Relaxed structures from a DFT study of Bi on Si's site at the 30° Shockley partial in Si (Fd-3m)

They can include metastable forms and reference structures, such as a clean host or a free molecule. Learned potentials proposed many of the starting structures, and made any amorphous part.

The defect in the perfect supercell (BiSi575, net moment 0.6 μB), relaxed in r2SCAN:
576
Lattice="20.0042 -18.8602 0 20.0042 18.8602 0 0 0 15.3993" pbc="T T T"
Si 20.005 -16.502 0.001
Si 22.227 -15.718 0.001
Si 15.559 -13.355 0
Si 22.224 -13.361 0.001
Si 17.782 -12.571 0
Si 24.446 -12.577 0.002
Si 11.113 -10.213 -0.001
Si 17.781 -10.214 0
Si 24.442 -10.22 0.002
Si 13.336 -9.429 0
Si 20.003 -9.43 0
Si 26.665 -9.435 0.005
Si 13.336 -7.072 0
Si 20 -7.073 0
Si 26.631 -7.076 0.017
Si 8.892 -6.286 0
Si 15.558 -6.287 0
Si 22.221 -6.286 0.001
Si 28.841 -6.279 0.04
Si 8.891 -3.929 0
Si 15.558 -3.93 0
Si 22.224 -3.93 0
Si 35.568 -3.921 0.009
Si 4.447 -3.143 0
Si 11.114 -3.145 0
Si 17.781 -3.146 0
Si 24.445 -3.142 0.001
Si 31.093 -3.092 0.04
Si 4.446 -0.787 0
Si 11.114 -0.788 0.001
Si 17.782 -0.789 0
Si 24.447 -0.784 0
Si 37.789 -0.781 0.002
Si 31.107 -0.743 0.016
Si 0.004 0.001 0.001
Si 6.669 -0.002 0.001
Si 13.337 -0.003 0
Si 20.004 -0.002 0
Si 26.668 0.004 0.001
Si 33.342 0.011 0.004
Si 6.667 2.355 0.001
Si 13.337 2.354 0.001
Si 20.005 2.355 0
Si 26.671 2.362 -0.001
Si 33.341 2.368 0.001
Si 8.891 3.138 0.002
Si 15.561 3.136 0
Si 22.227 3.143 -0.001
Si 35.565 3.149 0.001
Si 28.892 3.151 0
Si 8.888 5.494 0.003
Si 15.564 5.492 0.001
Si 22.229 5.5 -0.001
Si 28.894 5.507 -0.001
Si 11.113 6.278 0.002
Si 17.785 6.281 0
Si 24.45 6.288 -0.001
Si 31.117 6.29 0
Si 11.109 8.636 0.01
Si 17.79 8.638 0.003
Si 24.451 8.645 -0.001
Si 13.352 9.368 0.024
Si 20.01 9.428 0
Si 26.673 9.432 0
Si 20.013 11.785 0.001
Si 26.674 11.789 0
Si 15.622 12.58 0.023
Si 22.233 12.574 -0.001
Si 22.229 14.931 0
Si 17.788 15.72 0.001
Si 13.467 11.694 0.219
Si 18.894 -15.716 1.926
Si 18.892 -13.359 1.926
Si 25.559 -13.362 1.926
Si 14.448 -12.57 1.925
Si 21.114 -12.574 1.926
Si 14.447 -10.213 1.925
Si 21.112 -10.217 1.926
Si 27.778 -10.221 1.928
Si 10.002 -9.428 1.924
Si 16.67 -9.429 1.925
Si 23.333 -9.431 1.928
Si 10.003 -7.072 1.924
Si 16.668 -7.072 1.925
Si 23.319 -7.074 1.932
Si 30.001 -7.082 1.931
Si 12.225 -6.287 1.924
Si 18.89 -6.288 1.925
Si 25.534 -6.284 1.94
Si 5.558 -3.929 1.925
Si 12.225 -3.93 1.925
Si 18.892 -3.931 1.925
Si 25.554 -3.927 1.927
Si 32.236 -3.92 1.931
Si 7.78 -3.144 1.925
Si 14.447 -3.145 1.925
Si 21.113 -3.144 1.926
Si 27.777 -3.139 1.929
Si 34.457 -3.134 1.932
Si 1.114 -0.785 1.926
Si 7.78 -0.788 1.925
Si 14.448 -0.788 1.925
Si 21.115 -0.787 1.925
Si 27.778 -0.779 1.926
Si 34.453 -0.777 1.927
Si 3.337 0 1.926
Si 10.003 -0.004 1.926
Si 16.671 -0.004 1.925
Si 23.336 0.001 1.925
Si 29.994 0.026 1.939
Si 36.677 0.004 1.926
Si 3.335 2.357 1.926
Si 10.002 2.353 1.927
Si 16.672 2.352 1.925
Si 23.338 2.358 1.924
Si 30.001 2.377 1.931
Si 36.675 2.361 1.925
Si 5.557 3.141 1.926
Si 12.225 3.137 1.926
Si 18.894 3.14 1.925
Si 25.559 3.146 1.925
Si 32.228 3.151 1.926
Si 12.226 5.493 1.928
Si 18.896 5.497 1.926
Si 25.561 5.503 1.924
Si 32.229 5.507 1.925
Si 7.778 6.282 1.927
Si 14.456 6.258 1.937
Si 21.117 6.285 1.924
Si 27.783 6.291 1.924
Si 14.464 8.609 1.949
Si 21.119 8.642 1.925
Si 27.784 8.647 1.924
Si 9.997 9.422 1.933
Si 16.679 9.423 1.928
Si 23.341 9.43 1.925
Si 16.707 11.782 1.948
Si 23.343 11.787 1.924
Si 18.922 12.574 1.935
Si 25.564 12.574 1.924
Si 18.899 14.932 1.927
Si 21.121 15.718 1.925
Si 32.219 -6.279 1.981
Si 15.558 -13.357 3.85
Si 11.113 -10.213 3.85
Si 13.335 -9.428 3.85
Si 13.335 -7.072 3.849
Si 8.893 -6.286 3.849
Si 15.556 -6.287 3.849
Si 8.891 -3.929 3.85
Si 15.558 -3.93 3.85
Si 28.894 -3.928 3.849
Si 11.114 -3.145 3.85
Si 17.781 -3.147 3.849
Si 17.782 -0.791 3.849
Si 20.004 -0.002 3.849
Si 20.006 2.355 3.849
Si 26.67 2.361 3.85
Si 33.34 2.363 3.85
Si 22.227 3.143 3.849
Si 35.563 3.146 3.85
Si 22.229 5.5 3.849
Si 24.45 6.287 3.849
Si 31.116 6.291 3.85
Si 24.452 8.645 3.849
Si 26.673 9.433 3.849
Si 26.676 11.79 3.848
Si 20.005 -16.502 3.85
Si 22.227 -15.717 3.85
Si 22.226 -13.36 3.85
Si 17.781 -12.573 3.85
Si 24.448 -12.575 3.851
Si 17.779 -10.216 3.85
Si 24.446 -10.217 3.851
Si 20.002 -9.431 3.851
Si 26.668 -9.432 3.852
Si 19.995 -7.073 3.853
Si 26.666 -7.075 3.851
Si 22.215 -6.287 3.855
Si 28.889 -6.285 3.853
Si 22.224 -3.929 3.851
Si 35.569 -3.928 3.854
Si 4.448 -3.143 3.85
Si 24.446 -3.141 3.852
Si 31.115 -3.137 3.852
Si 4.447 -0.786 3.85
Si 11.114 -0.789 3.85
Si 24.446 -0.784 3.85
Si 31.116 -0.778 3.85
Si 37.788 -0.784 3.85
Si 0.002 0.001 3.85
Si 6.67 -0.001 3.85
Si 13.337 -0.004 3.85
Si 26.668 0.003 3.851
Si 33.339 0.006 3.851
Si 6.668 2.356 3.851
Si 13.338 2.352 3.851
Si 8.891 3.14 3.851
Si 15.563 3.129 3.854
Si 28.89 3.155 3.854
Si 8.89 5.497 3.851
Si 15.568 5.482 3.859
Si 28.892 5.51 3.851
Si 11.114 6.28 3.852
Si 17.786 6.28 3.852
Si 11.115 8.637 3.855
Si 17.789 8.638 3.853
Si 13.337 9.422 3.854
Si 20.011 9.427 3.851
Si 13.344 11.781 3.875
Si 20.023 11.785 3.857
Si 15.566 12.575 3.853
Si 22.24 12.574 3.853
Si 22.231 14.931 3.85
Si 17.786 15.719 3.85
Si 18.893 -15.716 5.775
Si 18.892 -13.359 5.775
Si 25.56 -13.361 5.775
Si 14.447 -12.572 5.774
Si 21.115 -12.574 5.775
Si 14.446 -10.215 5.774
Si 21.113 -10.217 5.775
Si 27.781 -10.218 5.775
Si 10.002 -9.428 5.774
Si 16.668 -9.43 5.775
Si 23.335 -9.431 5.775
Si 10.003 -7.071 5.775
Si 16.665 -7.073 5.775
Si 23.333 -7.074 5.775
Si 30.003 -7.075 5.775
Si 12.225 -6.287 5.775
Si 18.884 -6.287 5.775
Si 25.555 -6.286 5.775
Si 32.224 -6.283 5.775
Si 5.559 -3.929 5.775
Si 12.225 -3.93 5.775
Si 18.891 -3.931 5.775
Si 25.558 -3.928 5.774
Si 32.23 -3.925 5.774
Si 7.781 -3.144 5.775
Si 14.447 -3.146 5.775
Si 21.112 -3.143 5.775
Si 27.78 -3.141 5.774
Si 34.453 -3.139 5.774
Si 1.114 -0.785 5.775
Si 7.781 -0.787 5.775
Si 14.448 -0.789 5.775
Si 21.113 -0.786 5.774
Si 27.781 -0.783 5.774
Si 34.452 -0.782 5.774
Si 3.336 0 5.775
Si 10.004 -0.003 5.775
Si 16.672 -0.01 5.775
Si 23.334 0.002 5.774
Si 30.002 0.006 5.774
Si 36.676 0.002 5.774
Si 16.676 2.344 5.775
Si 3.335 2.357 5.775
Si 10.003 2.354 5.775
Si 23.337 2.359 5.774
Si 30.004 2.364 5.774
Si 36.675 2.36 5.774
Si 5.557 3.142 5.775
Si 12.226 3.138 5.775
Si 18.895 3.138 5.775
Si 25.558 3.146 5.774
Si 32.227 3.148 5.774
Si 12.227 5.495 5.775
Si 18.898 5.495 5.775
Si 25.561 5.503 5.774
Si 32.228 5.505 5.774
Si 7.778 6.284 5.775
Si 14.45 6.277 5.775
Si 21.12 6.284 5.774
Si 27.781 6.295 5.774
Si 14.452 8.635 5.775
Si 21.122 8.641 5.774
Si 27.783 8.65 5.774
Si 9.999 9.428 5.775
Si 16.674 9.427 5.775
Si 23.343 9.43 5.774
Si 16.679 11.786 5.774
Si 23.351 11.787 5.774
Si 18.901 12.574 5.774
Si 25.57 12.575 5.774
Si 18.898 14.931 5.774
Si 21.12 15.718 5.774
Si 20.005 -16.502 7.699
Si 22.227 -15.717 7.7
Si 15.558 -13.357 7.699
Si 22.226 -13.36 7.7
Si 17.781 -12.573 7.699
Si 24.448 -12.575 7.7
Si 11.113 -10.212 7.699
Si 17.779 -10.216 7.699
Si 24.446 -10.218 7.7
Si 13.335 -9.428 7.699
Si 20.001 -9.431 7.699
Si 26.669 -9.431 7.699
Si 13.335 -7.072 7.7
Si 19.996 -7.074 7.697
Si 26.665 -7.074 7.699
Si 8.893 -6.286 7.7
Si 15.556 -6.287 7.7
Si 22.216 -6.287 7.695
Si 28.888 -6.285 7.697
Si 8.891 -3.929 7.7
Si 15.558 -3.93 7.7
Si 22.224 -3.93 7.699
Si 28.893 -3.927 7.7
Si 35.569 -3.927 7.695
Si 4.448 -3.143 7.699
Si 11.114 -3.145 7.7
Si 17.781 -3.147 7.701
Si 24.446 -3.141 7.697
Si 31.114 -3.136 7.696
Si 4.447 -0.786 7.699
Si 11.114 -0.788 7.7
Si 17.782 -0.791 7.701
Si 24.446 -0.784 7.698
Si 31.116 -0.777 7.697
Si 37.788 -0.784 7.699
Si 0.002 0.001 7.699
Si 6.67 -0.001 7.7
Si 13.337 -0.004 7.7
Si 20.004 -0.002 7.7
Si 26.668 0.003 7.697
Si 33.339 0.006 7.697
Si 6.668 2.356 7.7
Si 13.338 2.353 7.7
Si 20.006 2.355 7.7
Si 26.67 2.361 7.698
Si 33.34 2.363 7.698
Si 8.891 3.14 7.7
Si 15.563 3.13 7.696
Si 22.227 3.143 7.7
Si 35.563 3.146 7.699
Si 28.89 3.155 7.694
Si 8.89 5.497 7.7
Si 15.568 5.483 7.692
Si 22.229 5.5 7.7
Si 28.893 5.51 7.697
Si 11.113 6.281 7.699
Si 17.786 6.28 7.698
Si 24.45 6.288 7.7
Si 31.117 6.291 7.698
Si 11.115 8.638 7.696
Si 17.79 8.638 7.696
Si 24.452 8.645 7.7
Si 13.337 9.422 7.696
Si 20.011 9.428 7.698
Si 26.673 9.433 7.7
Si 13.345 11.781 7.675
Si 20.023 11.785 7.691
Si 26.676 11.79 7.701
Si 15.566 12.575 7.696
Si 22.24 12.574 7.696
Si 22.231 14.931 7.699
Si 17.786 15.719 7.698
Si 18.894 -15.716 9.624
Si 18.892 -13.359 9.624
Si 25.559 -13.362 9.625
Si 14.448 -12.57 9.623
Si 21.114 -12.575 9.624
Si 14.447 -10.213 9.624
Si 21.112 -10.217 9.624
Si 27.778 -10.221 9.623
Si 10.002 -9.428 9.624
Si 16.67 -9.429 9.624
Si 23.333 -9.432 9.623
Si 10.003 -7.071 9.625
Si 16.668 -7.072 9.625
Si 23.319 -7.075 9.619
Si 30.001 -7.081 9.618
Si 12.225 -6.287 9.625
Si 18.89 -6.288 9.625
Si 25.534 -6.284 9.61
Si 32.219 -6.278 9.569
Si 5.558 -3.929 9.625
Si 12.225 -3.93 9.625
Si 18.892 -3.931 9.625
Si 25.554 -3.927 9.623
Si 32.235 -3.919 9.618
Si 7.78 -3.144 9.625
Si 14.447 -3.145 9.625
Si 21.113 -3.144 9.624
Si 27.777 -3.138 9.62
Si 34.457 -3.134 9.617
Si 1.114 -0.785 9.624
Si 7.78 -0.788 9.625
Si 14.448 -0.788 9.625
Si 21.115 -0.787 9.624
Si 27.778 -0.779 9.622
Si 34.453 -0.777 9.621
Si 3.337 0 9.624
Si 10.003 -0.004 9.625
Si 16.671 -0.004 9.625
Si 23.336 0.001 9.623
Si 29.994 0.026 9.609
Si 36.677 0.004 9.623
Si 3.335 2.357 9.624
Si 10.002 2.353 9.624
Si 16.672 2.352 9.625
Si 23.338 2.358 9.624
Si 30.001 2.378 9.617
Si 36.675 2.361 9.623
Si 5.557 3.141 9.624
Si 12.225 3.137 9.625
Si 18.894 3.14 9.624
Si 25.559 3.146 9.623
Si 32.228 3.151 9.622
Si 12.226 5.494 9.622
Si 18.896 5.497 9.624
Si 25.561 5.503 9.624
Si 32.229 5.507 9.623
Si 7.778 6.282 9.624
Si 14.456 6.258 9.615
Si 21.117 6.285 9.624
Si 27.783 6.291 9.624
Si 14.464 8.61 9.602
Si 21.119 8.642 9.623
Si 27.784 8.647 9.624
Si 9.997 9.423 9.618
Si 16.679 9.423 9.621
Si 23.341 9.43 9.624
Si 16.707 11.782 9.601
Si 23.343 11.787 9.624
Si 18.921 12.575 9.614
Si 25.564 12.574 9.625
Si 18.899 14.933 9.621
Si 21.12 15.718 9.624
Si 13.467 11.698 11.332
Si 20.005 -16.501 11.549
Si 22.227 -15.718 11.549
Si 15.559 -13.354 11.549
Si 22.224 -13.361 11.549
Si 17.782 -12.571 11.549
Si 24.446 -12.577 11.549
Si 11.113 -10.213 11.549
Si 17.78 -10.214 11.549
Si 24.443 -10.22 11.548
Si 13.336 -9.429 11.549
Si 20.003 -9.43 11.55
Si 26.665 -9.435 11.546
Si 13.336 -7.072 11.55
Si 20 -7.073 11.55
Si 26.632 -7.076 11.534
Si 8.892 -6.286 11.55
Si 15.558 -6.287 11.55
Si 22.221 -6.287 11.549
Si 28.842 -6.279 11.509
Si 8.891 -3.929 11.55
Si 15.558 -3.93 11.55
Si 22.223 -3.93 11.549
Si 35.568 -3.921 11.54
Si 4.446 -3.143 11.55
Si 11.114 -3.144 11.55
Si 17.781 -3.146 11.55
Si 24.445 -3.141 11.548
Si 31.093 -3.093 11.509
Si 4.446 -0.787 11.55
Si 17.782 -0.789 11.55
Si 24.447 -0.784 11.549
Si 37.79 -0.781 11.547
Si 31.107 -0.743 11.532
Si 0.003 0.001 11.549
Si 6.669 -0.002 11.549
Si 20.004 -0.002 11.549
Si 26.668 0.005 11.547
Si 33.342 0.012 11.545
Si 6.667 2.355 11.55
Si 20.005 2.355 11.549
Si 26.671 2.362 11.548
Si 33.341 2.368 11.547
Si 8.891 3.138 11.55
Si 22.227 3.143 11.549
Si 35.565 3.149 11.548
Si 28.891 3.151 11.548
Si 8.887 5.495 11.549
Si 15.564 5.492 11.549
Si 22.229 5.5 11.549
Si 28.894 5.508 11.549
Si 11.113 6.279 11.549
Si 17.785 6.281 11.549
Si 24.45 6.288 11.549
Si 31.117 6.29 11.549
Si 11.109 8.637 11.54
Si 17.79 8.638 11.546
Si 24.451 8.645 11.549
Si 13.352 9.37 11.526
Si 20.01 9.428 11.549
Si 26.673 9.432 11.549
Si 20.013 11.785 11.548
Si 26.674 11.789 11.549
Si 15.622 12.581 11.526
Si 22.233 12.574 11.549
Si 22.229 14.931 11.549
Si 17.789 15.72 11.547
Si 28.884 -3.919 11.55
Si 11.114 -0.788 11.55
Si 13.337 -0.003 11.55
Si 13.337 2.354 11.55
Si 15.561 3.136 11.55
Si 18.9 -15.708 13.474
Si 18.895 -13.353 13.474
Si 25.548 -13.374 13.475
Si 14.448 -12.571 13.474
Si 21.117 -12.571 13.475
Si 14.447 -10.214 13.474
Si 21.115 -10.215 13.475
Si 27.754 -10.248 13.475
Si 10.002 -9.428 13.474
Si 16.67 -9.43 13.474
Si 23.337 -9.43 13.475
Si 29.747 -7.163 13.475
Si 10.003 -7.071 13.474
Si 16.668 -7.073 13.475
Si 23.33 -7.072 13.474
Si 12.225 -6.287 13.474
Si 18.89 -6.288 13.475
Si 25.55 -6.284 13.475
Bi 32.228 -6.285 13.476
Si 5.558 -3.929 13.474
Si 12.225 -3.93 13.475
Si 18.892 -3.931 13.475
Si 25.553 -3.927 13.474
Si 32.228 -3.654 13.474
Si 7.78 -3.144 13.475
Si 14.447 -3.145 13.475
Si 21.113 -3.144 13.475
Si 27.773 -3.134 13.474
Si 34.498 -3.095 13.474
Si 1.111 -0.788 13.474
Si 7.78 -0.787 13.475
Si 14.448 -0.788 13.475
Si 21.114 -0.787 13.474
Si 27.779 -0.777 13.473
Si 34.471 -0.745 13.474
Si 3.333 -0.004 13.475
Si 10.003 -0.002 13.475
Si 16.671 -0.005 13.475
Si 23.336 0.001 13.474
Si 29.999 0.013 13.474
Si 36.694 0.022 13.474
Si 3.33 2.352 13.475
Si 10.003 2.355 13.475
Si 16.673 2.352 13.475
Si 23.337 2.358 13.474
Si 30.003 2.369 13.473
Si 36.682 2.375 13.474
Si 5.552 3.133 13.475
Si 12.226 3.139 13.475
Si 18.894 3.14 13.474
Si 25.559 3.146 13.474
Si 32.228 3.149 13.474
Si 12.226 5.498 13.475
Si 18.896 5.497 13.474
Si 25.561 5.503 13.474
Si 32.229 5.506 13.474
Si 7.765 6.26 13.476
Si 14.45 6.277 13.475
Si 21.117 6.285 13.474
Si 27.782 6.291 13.474
Si 14.46 8.635 13.475
Si 21.119 8.643 13.474
Si 27.784 8.648 13.474
Si 9.974 9.37 13.475
Si 16.682 9.421 13.474
Si 23.341 9.43 13.474
Si 16.682 11.778 13.474
Si 23.343 11.787 13.474
Si 18.902 12.573 13.474
Si 25.564 12.574 13.474
Si 18.894 14.93 13.474
Si 21.118 15.716 13.474
Si 28.884 -3.92 15.397
